Relaxed structures from a DFT study of an N vacancy near the interface of amorphous Al2O3 on amorphous Si3N4

They can include metastable forms and reference structures, such as a clean host or a free molecule. Learned potentials proposed many of the starting structures, and made any amorphous part.

A periodic cell (Al52N71O78Si54, charge +3), relaxed in r2SCAN:
255
Lattice="11 0 0 0 11 0 0 0 22.616" pbc="T T T"
Al 8.583 6.408 0.009
Si 0.902 6.071 0.142
Si 5.649 0.683 0.219
O 7.276 3.263 0.162
O 0.087 4.631 0.228
N 4.695 4.774 0.19
N 10.693 1.895 0.406
N 0.076 10.158 0.422
O 0.095 7.42 0.563
N 2.349 3.192 0.711
Al 1.992 9.827 0.691
Si 6.253 4.524 0.756
Si 10.197 8.757 0.792
O 8.595 0.467 1.053
Si 3.151 1.714 1.063
N 2.271 5.929 1.117
N 1.952 0.566 1.218
Al 8.893 2.185 1.194
Si 3.281 4.553 1.215
N 6.815 9.188 1.252
Si 3.287 7.277 1.381
Si 0.307 0.583 1.508
N 6.104 0.675 1.8
N 8.858 6.09 1.772
N 2.446 8.636 1.993
Si 7.484 10.658 1.976
N 4.703 6.98 2.324
N 9.543 8.944 2.321
N 6.531 4.72 2.381
Si 5.811 8.364 2.444
N 4.013 1.861 2.516
N 8.893 3.149 2.718
Si 8.247 4.75 2.734
Si 8.647 7.523 2.744
N 3.761 4.463 2.917
N 4.78 9.619 3.005
N 10.931 0.312 3.143
Si 4.831 0.411 3.073
Si 5.14 5.475 3.193
N 7.043 7.601 3.327
Si 3.147 9.289 3.432
Si 9.707 10.122 3.634
N 8.086 10.773 3.605
Si 3.383 2.953 3.707
N 1.684 2.548 3.945
N 2.851 10.969 3.875
Si 1.332 0.877 4.086
N 0.359 5.02 4.191
N 9.24 7.185 4.246
N 5.61 0.719 4.533
Si 8.897 3.096 4.498
N 8.469 4.912 4.502
Si 7.286 6.548 4.71
N 5.741 5.703 4.779
Si 10.115 5.842 4.817
Si 7.215 0.442 4.969
Si 0.728 3.625 4.986
N 2.761 8.799 5.087
N 10.045 9.497 5.184
N 7.698 2.173 5.281
N 4.041 2.809 5.323
N 10.283 2.786 5.5
Si 2.743 10.494 5.592
N 1.186 0.242 5.686
Si 9.25 8.042 5.802
Si 4.907 1.412 5.898
N 7.543 7.497 6.083
N 10.229 6.73 6.301
N 7.212 10.327 6.331
Si 5.233 5.57 6.413
Si 10.899 10.422 6.373
N 1.527 3.741 6.509
Si 2.946 7.838 6.474
N 3.833 0.295 6.604
Si 3.198 3.469 6.687
N 4.637 7.278 6.714
Si 7.195 2.922 6.8
N 9.759 0.517 7.042
N 3.808 4.992 7.032
Si 7.107 8.715 7.13
N 6.064 1.657 7.172
Si 10.068 2.177 7.184
N 6.294 4.394 7.236
N 1.842 6.745 7.254
Si 8.38 10.713 7.528
Si 0.175 6.522 7.635
N 8.805 8.988 7.621
N 0.439 9.414 7.64
N 8.647 2.906 7.798
N 3.175 9.006 7.814
N 3.523 2.54 8.11
Si 0.907 3.928 8.137
Si 3.534 0.845 8.209
Si 2.95 5.847 8.249
Si 4.538 8.026 8.243
N 0.28 2.385 8.467
N 10.721 5.067 8.492
N 6.148 8.49 8.594
Si 1.825 9.663 8.637
Si 10.156 8.861 8.652
N 2.053 0.331 8.808
Si 6.274 1.138 8.821
N 7.622 0.052 9.027
Si 6.05 4.092 9.017
N 10.629 7.359 9.037
N 2.177 4.598 9.071
N 4.777 0.494 9.366
N 3.816 6.909 9.396
Si 8.316 3.285 9.457
N 7.516 4.862 9.546
N 6.728 2.58 9.556
Si 3.29 3.43 9.595
Si 1.197 1.543 9.684
N 4.687 4.328 9.998
Si 10.616 5.996 9.983
N 9.907 9.812 9.987
Si 6.169 8.483 10.323
N 1.601 9.165 10.269
Si 8.383 10.374 10.44
N 2.365 2.443 10.626
Al 3.052 8.132 10.719
N 9.384 3.117 10.79
Si 7.632 5.755 10.896
O 6.292 6.787 10.852
N 4.68 9.132 10.893
Si 4.577 10.88 10.941
N 0.279 0.86 10.978
O 9.26 6 11.023
Si 0.304 10.074 10.964
Al 4.553 5.816 11.052
O 0.768 5.914 11.079
N 7.465 9.095 11.21
Si 9.851 1.656 11.569
N 8.648 0.497 11.659
O 3.256 0.103 11.979
O 3.424 6.918 11.964
N 5.665 0.473 12.114
Al 2.628 1.771 12.323
Al 9.272 4.216 12.279
O 7.603 4.994 12.425
O 0.026 9.625 12.45
O 4.937 5.155 12.796
Al 0.962 5.816 12.784
Al 7.338 0.324 12.862
Al 7.256 8.484 12.974
O 3.97 2.767 13.089
O 9.865 2.383 13.18
O 10.544 4.791 13.291
Al 5.349 1.782 13.424
O 1.953 4.423 13.353
Al 4.643 10.28 13.357
Al 4.263 7.294 13.5
O 6.125 7.254 13.495
O 1.417 1.709 13.726
O 1.173 7.21 13.72
O 8.872 8.258 13.729
Al 9.917 9.732 13.697
Al 6.45 5.487 13.796
O 7.08 1.788 13.926
Al 0.546 3.36 13.889
Al 3.646 4.394 13.912
O 6.585 9.875 13.893
O 3.894 8.895 13.979
O 8.73 10.918 14.228
O 4.511 0.608 14.511
Al 8.79 1.738 14.775
O 3.786 6.155 14.774
O 0.218 9.858 14.935
Al 0.974 0.535 15.037
Al 0.863 8.206 15.019
O 7.844 5.942 15.054
O 5.933 4.269 15.165
Al 8.82 7.376 15.282
O 8.717 3.409 15.513
Al 7.417 10.284 15.51
O 3.356 3.649 15.645
O 10.483 1.289 15.708
O 0.506 3.629 15.684
O 10.499 7.334 15.931
O 2.309 0.127 16.11
Al 4.222 0.256 16.204
Al 7.451 4.559 16.162
Al 3.106 6.774 16.233
O 2.157 8.259 16.214
O 8.092 8.742 16.209
O 8.141 0.847 16.404
Al 4.917 3.444 16.467
O 6.028 10.651 16.555
Al 10.038 3.513 16.653
Al 1.949 3.914 16.662
O 1.791 5.679 16.712
O 4.875 1.749 16.931
Al 0.145 6.243 17.156
Al 9.858 0.752 17.309
Al 6.63 1.323 17.307
Al 2.295 9.703 17.253
O 6.803 3.201 17.393
O 9.747 5.131 17.415
O 6.836 5.686 17.571
O 4.208 6.858 17.615
O 3.95 10.074 17.575
O 9.534 2.417 17.974
Al 8.245 8.856 17.99
O 4.504 4.193 18.055
O 9.486 10.143 18.095
Al 5.887 7.001 18.208
O 0.439 0.742 18.302
O 1.469 3.374 18.294
O 6.457 8.627 18.343
Al 5.451 10.124 18.529
O 1.304 9.212 18.596
Al 6.248 4.375 18.717
O 0.59 6.396 18.847
O 8.934 7.447 18.794
O 6.768 0.412 18.885
Al 3.678 6.151 19.199
Al 9.255 5.713 19.281
Al 10.978 10.255 19.271
Al 1.414 1.857 19.354
Al 9.18 3.082 19.51
Al 3.904 3.325 19.538
O 3.207 1.731 19.631
O 7.847 4.394 19.678
O 10.3 4.351 19.83
O 5.391 6.082 19.792
Al 1.232 7.759 19.841
Al 1.056 4.75 19.922
O 2.902 4.767 19.933
O 3.052 7.634 19.929
O 5.582 3.336 20.141
O 4.508 10.16 20.082
Al 7.936 0.25 20.296
O 9.786 0.247 20.416
O 10.855 8.77 20.442
O 7.993 9.422 20.438
O 8.183 2.064 20.544
Al 9.232 8.128 20.531
O 1.354 0.453 20.639
Al 3.27 0.295 20.842
O 1.051 3.058 20.904
Al 7.064 3.307 21.008
O 9.149 6.39 20.975
Al 4.051 8.681 21.066
O 1.118 6.233 21.152
O 5.824 8.115 21.341
Al 10.92 0.456 21.682
O 6.693 0.067 21.753
Al 5.282 6.4 21.784
O 2.847 9.741 21.812
Al 7.046 9.183 22.027
N 4.158 1.154 22.348
O 6.921 5.758 22.365
O 3.88 7.442 22.444
O 8.865 8.298 22.444
Si 0.822 3.195 22.552

A periodic cell (Al52N71O78Si54, charge +3), relaxed in r2SCAN:
255
Lattice="11 0 0 0 11 0 0 0 22.616" pbc="T T T"
O 8.349 3.618 0.011
Al 9.094 5.367 0.013
Si 0.903 6.183 0.117
Si 5.651 0.651 0.194
O 10.99 4.719 0.197
N 4.513 4.85 0.219
N 10.772 1.916 0.415
N 0.127 10.212 0.426
O 0.053 7.494 0.502
Si 10.158 8.847 0.722
Al 2.018 9.867 0.698
N 2.299 3.243 0.787
Si 6.025 4.779 0.818
O 8.603 0.558 1.038
Si 3.176 1.766 1.083
Al 9.016 2.276 1.137
N 2.195 6.004 1.17
N 6.822 9.236 1.25
N 2.015 0.592 1.259
Si 3.159 4.616 1.319
Si 3.297 7.316 1.353
Si 0.366 0.609 1.512
N 8.847 5.995 1.715
N 6.104 0.71 1.777
N 2.487 8.673 1.985
Si 7.51 10.717 1.953
N 4.715 6.988 2.296
N 9.536 8.945 2.276
N 6.49 4.702 2.379
Si 5.851 8.386 2.428
N 4.043 1.919 2.533
Si 8.677 7.473 2.647
N 8.899 3.119 2.749
Si 8.238 4.704 2.73
N 3.703 4.514 2.984
N 4.822 9.627 3.023
N 10.956 0.309 3.132
Si 4.84 0.437 3.078
Si 5.09 5.512 3.245
N 7.07 7.533 3.252
Si 3.185 9.304 3.434
Si 9.714 10.116 3.598
N 8.1 10.789 3.59
Si 3.381 2.961 3.743
N 2.893 10.985 3.877
N 1.691 2.542 3.961
Si 1.352 0.868 4.08
N 0.36 4.988 4.163
N 9.282 7.178 4.171
N 5.627 0.739 4.533
Si 8.902 3.088 4.515
N 8.448 4.918 4.491
Si 7.313 6.531 4.675
N 5.748 5.711 4.791
Si 10.131 5.839 4.776
Si 7.232 0.444 4.965
Si 0.73 3.615 4.999
N 2.785 8.803 5.078
N 10.057 9.501 5.154
N 7.705 2.173 5.302
N 4.051 2.814 5.343
N 10.282 2.795 5.523
Si 2.765 10.495 5.596
N 1.202 0.232 5.673
Si 9.274 8.037 5.736
Si 4.923 1.414 5.907
N 7.568 7.517 6.021
N 10.244 6.727 6.259
N 7.218 10.329 6.325
Si 5.248 5.568 6.435
Si 10.905 10.423 6.354
N 1.53 3.745 6.519
Si 2.963 7.836 6.465
N 3.847 0.298 6.61
Si 3.201 3.47 6.705
N 4.655 7.278 6.709
Si 7.203 2.916 6.822
N 9.766 0.513 7.034
N 3.821 4.989 7.045
Si 7.129 8.705 7.11
N 6.068 1.656 7.187
Si 10.068 2.172 7.202
N 1.858 6.737 7.224
N 6.309 4.394 7.253
Si 8.387 10.707 7.526
Si 0.187 6.517 7.601
N 8.814 8.983 7.604
N 0.453 9.425 7.62
N 8.648 2.89 7.825
N 3.185 9.004 7.805
N 3.523 2.538 8.123
Si 0.897 3.935 8.149
Si 3.541 0.844 8.217
Si 2.951 5.849 8.248
Si 4.552 8.026 8.24
N 0.28 2.386 8.48
N 10.708 5.076 8.478
N 6.171 8.471 8.584
Si 10.169 8.861 8.624
Si 1.832 9.66 8.628
N 2.058 0.328 8.807
Si 6.279 1.123 8.831
N 7.628 0.038 9.03
Si 6.055 4.079 9.041
N 10.691 7.375 8.995
N 2.173 4.604 9.074
N 4.78 0.482 9.373
N 3.823 6.907 9.385
Si 8.31 3.268 9.484
N 6.724 2.562 9.575
Si 3.283 3.432 9.603
N 7.52 4.838 9.578
Si 1.2 1.534 9.688
N 4.683 4.32 10.006
Si 10.593 6.033 9.968
N 9.91 9.793 9.973
Si 6.18 8.461 10.321
N 1.611 9.158 10.262
Si 8.386 10.344 10.44
N 2.357 2.443 10.632
Al 3.059 8.119 10.71
N 9.372 3.095 10.819
Si 7.668 5.765 10.903
O 9.229 6.186 10.948
O 6.295 6.769 10.855
N 4.688 9.116 10.88
Si 4.581 10.863 10.946
N 0.28 0.835 10.978
Si 0.303 10.045 10.958
Al 4.574 5.809 11.056
O 0.74 5.919 11.07
N 7.465 9.078 11.22
Si 9.85 1.617 11.562
N 8.654 0.457 11.67
O 3.257 0.099 11.97
O 3.433 6.904 11.956
N 5.67 0.453 12.123
Al 2.635 1.763 12.319
Al 9.222 4.043 12.408
O 7.65 4.994 12.438
O 0.002 9.58 12.436
O 4.96 5.144 12.798
Al 0.931 5.805 12.771
Al 7.34 0.307 12.88
Al 7.261 8.475 12.99
O 3.967 2.764 13.097
O 9.826 2.349 13.191
O 10.539 4.745 13.277
Al 5.348 1.775 13.423
O 1.96 4.434 13.35
Al 4.665 10.267 13.374
O 6.128 7.247 13.498
Al 4.269 7.288 13.488
O 1.408 1.711 13.713
O 1.148 7.181 13.736
Al 9.905 9.729 13.693
Al 6.468 5.488 13.803
O 8.851 8.27 13.797
O 7.08 1.793 13.917
Al 0.584 3.367 13.9
Al 3.655 4.401 13.911
O 6.581 9.861 13.918
O 3.893 8.884 13.97
O 8.72 10.908 14.245
O 4.501 0.605 14.505
Al 8.775 1.714 14.799
O 3.776 6.152 14.755
O 0.216 9.864 14.916
Al 0.963 0.537 15.024
Al 0.835 8.203 15.014
O 7.847 5.954 15.075
O 5.939 4.266 15.17
Al 8.785 7.411 15.372
O 8.722 3.409 15.496
Al 7.42 10.244 15.562
O 10.479 1.288 15.707
O 0.523 3.621 15.69
O 3.358 3.679 15.668
O 10.489 7.351 15.956
O 2.297 0.144 16.095
Al 4.211 0.268 16.199
Al 7.458 4.559 16.166
Al 3.077 6.783 16.196
O 2.145 8.274 16.195
O 8.075 8.743 16.344
O 8.134 0.839 16.41
Al 4.921 3.458 16.482
Al 10.042 3.509 16.644
O 6.002 10.648 16.552
Al 1.948 3.929 16.682
O 1.778 5.694 16.732
O 4.879 1.76 16.906
Al 0.126 6.245 17.16
Al 2.269 9.72 17.235
Al 9.867 0.749 17.311
Al 6.621 1.322 17.297
O 6.838 3.186 17.401
O 9.762 5.114 17.421
O 6.808 5.672 17.548
O 4.181 6.836 17.571
O 3.913 10.107 17.582
O 9.544 2.411 17.961
O 4.557 4.155 18.102
O 9.504 10.16 18.094
Al 5.861 6.991 18.151
Al 8.19 8.906 18.221
O 0.461 0.751 18.315
O 1.445 3.406 18.317
O 6.368 8.616 18.342
Al 5.422 10.134 18.515
O 1.276 9.216 18.571
Al 6.302 4.354 18.719
O 6.736 0.416 18.864
O 0.54 6.386 18.869
O 8.903 7.406 18.899
Al 3.649 6.186 19.162
Al 1.45 1.87 19.348
Al 9.334 5.719 19.34
Al 10.945 10.255 19.262
Al 9.152 3.069 19.489
Al 3.999 3.367 19.639
O 7.915 4.481 19.624
O 3.247 1.787 19.658
O 5.348 6.145 19.764
Al 1.218 7.785 19.812
O 10.32 4.301 19.871
Al 1.084 4.726 19.895
O 2.926 4.793 19.922
O 3.04 7.674 19.899
O 4.507 10.189 20.085
O 7.99 9.421 20.214
Al 7.899 0.305 20.279
O 5.673 3.471 20.27
O 9.764 0.306 20.43
O 10.85 8.774 20.432
O 8.062 2.136 20.504
Al 9.229 8.086 20.628
O 1.377 0.509 20.658
Al 3.283 0.335 20.854
O 1.119 3.117 20.944
Al 7.229 3.623 21.128
O 1.159 6.24 21.143
O 9.225 6.324 21.128
Al 4.057 8.712 21.053
O 5.854 8.114 21.371
Al 5.259 6.411 21.633
O 6.707 0.023 21.737
Al 10.924 0.487 21.68
O 2.879 9.779 21.826
Al 7.122 9.165 22.029
O 6.819 5.398 22.115
N 4.177 1.213 22.348
O 8.887 8.648 22.321
O 3.853 7.435 22.397
Si 0.823 3.23 22.556

A periodic cell (Al52N71O78Si54, charge +2, net moment 1 μB), relaxed in r2SCAN:
255
Lattice="11 0 0 0 11 0 0 0 22.616" pbc="T T T"
Si 0.821 3.304 0.088
O 6.375 2.779 0.153
Si 0.887 6.253 0.243
Si 5.806 1.169 0.274
O 0.004 4.808 0.33
N 4.448 4.906 0.293
N 0.053 10.313 0.301
N 10.764 1.977 0.48
O 0.048 7.596 0.51
Al 1.999 9.928 0.581
Si 10.121 8.935 0.688
Si 5.93 4.321 0.762
O 8.587 0.614 1.037
N 2.262 3.281 0.963
Si 3.162 1.792 1.099
Al 9 2.349 1.105
N 1.999 0.613 1.214
N 2.181 6.09 1.276
N 6.863 9.224 1.346
Si 3.129 4.678 1.387
Si 3.306 7.385 1.402
Si 0.355 0.64 1.471
N 8.789 6.036 1.655
N 6.118 0.705 1.841
N 2.495 8.784 1.93
Si 7.51 10.749 1.977
N 9.493 9.04 2.232
N 6.42 4.683 2.327
N 4.694 7.049 2.373
N 4.047 1.926 2.549
Si 5.864 8.398 2.507
Si 8.685 7.505 2.606
N 8.847 3.195 2.72
Si 8.141 4.769 2.675
N 3.688 4.543 3.035
N 10.962 0.328 3.101
Si 4.895 0.454 3.067
N 4.83 9.643 3.089
Si 5.099 5.517 3.199
N 7.108 7.512 3.304
Si 3.175 9.357 3.419
Si 9.716 10.165 3.582
N 8.115 10.84 3.614
Si 3.379 2.977 3.748
N 2.859 0.01 3.879
N 1.692 2.546 3.976
N 9.526 7.263 4.022
Si 1.336 0.883 4.069
N 0.369 4.959 4.097
N 8.42 5.026 4.44
Si 8.87 3.163 4.482
N 5.627 0.761 4.554
Si 10.181 5.873 4.681
Si 7.24 6.492 4.706
N 5.708 5.701 4.792
Si 7.236 0.485 4.975
Si 0.721 3.617 4.981
N 2.757 8.834 5.075
N 10.054 9.551 5.152
N 7.683 2.244 5.293
N 4.044 2.834 5.355
N 10.248 2.844 5.506
Si 9.353 8.021 5.577
Si 2.737 10.529 5.585
N 1.177 0.274 5.679
Si 4.912 1.433 5.912
N 7.65 7.537 5.972
N 10.269 6.725 6.201
N 7.223 10.356 6.334
Si 5.208 5.581 6.429
Si 10.887 10.461 6.366
N 1.512 3.775 6.508
Si 2.954 7.871 6.458
N 3.827 0.321 6.61
Si 3.182 3.491 6.7
N 4.643 7.295 6.7
Si 7.184 2.955 6.815
N 9.745 0.552 7.043
N 3.793 5.008 7.056
Si 7.192 8.714 7.086
N 6.063 1.687 7.192
Si 10.044 2.212 7.185
N 1.848 6.774 7.226
N 6.288 4.432 7.259
Si 8.372 10.739 7.55
Si 0.17 6.541 7.573
N 0.444 9.468 7.635
N 8.793 9.043 7.68
N 8.629 2.93 7.821
N 3.185 9.025 7.813
N 3.506 2.567 8.123
Si 0.884 3.965 8.135
Si 3.532 0.872 8.211
Si 4.558 8.047 8.229
Si 2.932 5.883 8.25
N 0.266 2.417 8.465
N 10.692 5.103 8.462
N 6.188 8.469 8.561
Si 10.163 8.895 8.638
Si 1.831 9.686 8.633
N 2.055 0.355 8.812
Si 6.276 1.162 8.835
Si 6.041 4.117 9.042
N 10.674 7.396 8.97
N 7.627 0.09 9.058
N 2.153 4.635 9.073
N 4.777 0.518 9.363
N 3.823 6.932 9.386
Si 8.297 3.301 9.478
N 6.709 2.603 9.582
Si 3.27 3.467 9.597
N 7.509 4.873 9.579
Si 1.192 1.57 9.669
Si 10.589 6.062 9.95
N 4.67 4.351 10.014
N 9.923 9.792 10.02
Si 6.197 8.484 10.3
N 1.616 9.188 10.274
Si 8.394 10.367 10.448
N 2.347 2.476 10.621
Al 3.072 8.153 10.709
N 9.364 3.121 10.808
Si 7.664 5.793 10.907
O 9.23 6.2 10.948
O 6.293 6.797 10.867
N 4.705 9.145 10.857
Si 4.602 10.889 10.927
N 0.276 0.876 10.957
Si 0.32 10.091 10.976
Al 4.571 5.848 11.052
O 0.737 5.963 11.056
N 7.479 9.088 11.221
Si 9.849 1.646 11.551
N 8.666 0.481 11.675
O 3.286 0.131 11.964
O 3.44 6.943 11.965
N 5.707 0.471 12.094
Al 2.649 1.796 12.298
Al 9.226 4.077 12.385
O 7.653 5.02 12.445
O 0.072 9.717 12.495
O 4.966 5.199 12.82
Al 0.921 5.846 12.757
Al 7.362 0.315 12.884
Al 7.29 8.478 12.992
O 3.993 2.796 13.051
O 9.829 2.386 13.181
O 1.959 4.476 13.329
O 10.536 4.779 13.255
Al 4.685 10.296 13.341
Al 5.382 1.81 13.378
Al 4.294 7.297 13.507
O 6.163 7.26 13.535
O 1.408 1.75 13.673
O 1.077 7.23 13.723
Al 9.931 9.725 13.722
Al 6.498 5.505 13.837
O 8.879 8.269 13.82
O 7.113 1.816 13.906
Al 0.576 3.402 13.88
Al 3.653 4.433 13.883
O 3.938 8.909 13.946
O 6.615 9.87 13.911
O 8.742 10.917 14.245
O 4.595 0.636 14.468
Al 8.802 1.728 14.783
O 3.758 6.191 14.783
Al 0.984 0.534 14.957
O 0.188 9.846 14.997
O 7.896 5.958 15.12
Al 0.846 8.186 15.069
O 6.004 4.288 15.177
Al 8.836 7.412 15.41
O 8.767 3.365 15.575
O 3.408 3.685 15.584
Al 7.434 10.229 15.56
O 10.498 1.303 15.67
O 0.527 3.663 15.662
O 2.403 0.092 15.857
O 10.525 7.308 16.032
Al 4.215 0.264 16.137
Al 7.521 4.552 16.212
O 2.182 8.307 16.197
Al 3.105 6.806 16.266
O 8.157 0.786 16.432
Al 4.953 3.462 16.438
O 8.155 8.779 16.376
Al 2.005 3.891 16.605
O 5.989 10.594 16.553
Al 10.111 3.406 16.717
O 4.894 1.756 16.84
O 1.825 5.664 16.809
Al 9.918 0.633 17.239
Al 0.151 6.173 17.235
Al 2.167 9.838 17.217
Al 6.616 1.317 17.265
O 6.858 3.142 17.372
O 9.78 5.033 17.46
O 6.843 5.611 17.619
O 4.23 6.821 17.623
O 3.831 10.239 17.625
O 0.788 0.286 17.843
O 9.766 2.241 18.077
O 1.62 3.028 18.072
O 4.545 4.116 18.058
O 9.567 10.173 18.228
Al 5.906 6.93 18.26
O 6.387 8.588 18.335
Al 8.21 8.902 18.265
Al 5.402 10.091 18.436
O 1.395 8.981 18.579
Al 6.311 4.237 18.736
O 6.644 0.461 18.846
O 8.854 7.362 18.922
Al 1.513 1.535 18.976
O 0.5 6.3 18.964
Al 3.675 6.11 19.19
Al 0.143 10.07 19.176
Al 9.315 5.598 19.355
Al 3.905 3.265 19.55
O 3.183 1.598 19.705
Al 9.235 2.818 19.697
O 7.93 4.295 19.654
O 2.831 4.708 19.804
O 5.351 6.087 19.838
O 10.353 4.189 19.872
Al 1.239 7.681 19.884
O 3.068 7.574 19.971
O 4.682 10.09 20.105
O 5.602 3.345 20.176
Al 1.041 4.744 20.157
O 8.019 9.515 20.199
Al 7.645 0.294 20.307
O 0.711 0.493 20.263
O 10.831 8.735 20.407
O 9.221 1.155 20.612
Al 9.197 8.052 20.631
Al 3.664 0.327 20.926
O 1.184 3.222 21.142
O 9.229 6.292 21.109
Al 4.074 8.655 21.062
Al 7.13 3.557 21.218
O 1.176 6.266 21.254
O 5.913 8.043 21.45
Al 10.623 0.694 21.639
O 2.819 9.866 21.647
O 6.66 0.149 21.816
Al 5.287 6.33 21.794
O 6.764 5.181 22.142
Al 7.057 9.201 22.15
O 8.847 8.671 22.295
N 4.199 1.267 22.412
O 8.68 3.595 22.383
O 3.852 7.512 22.455
Al 9.095 5.336 22.601
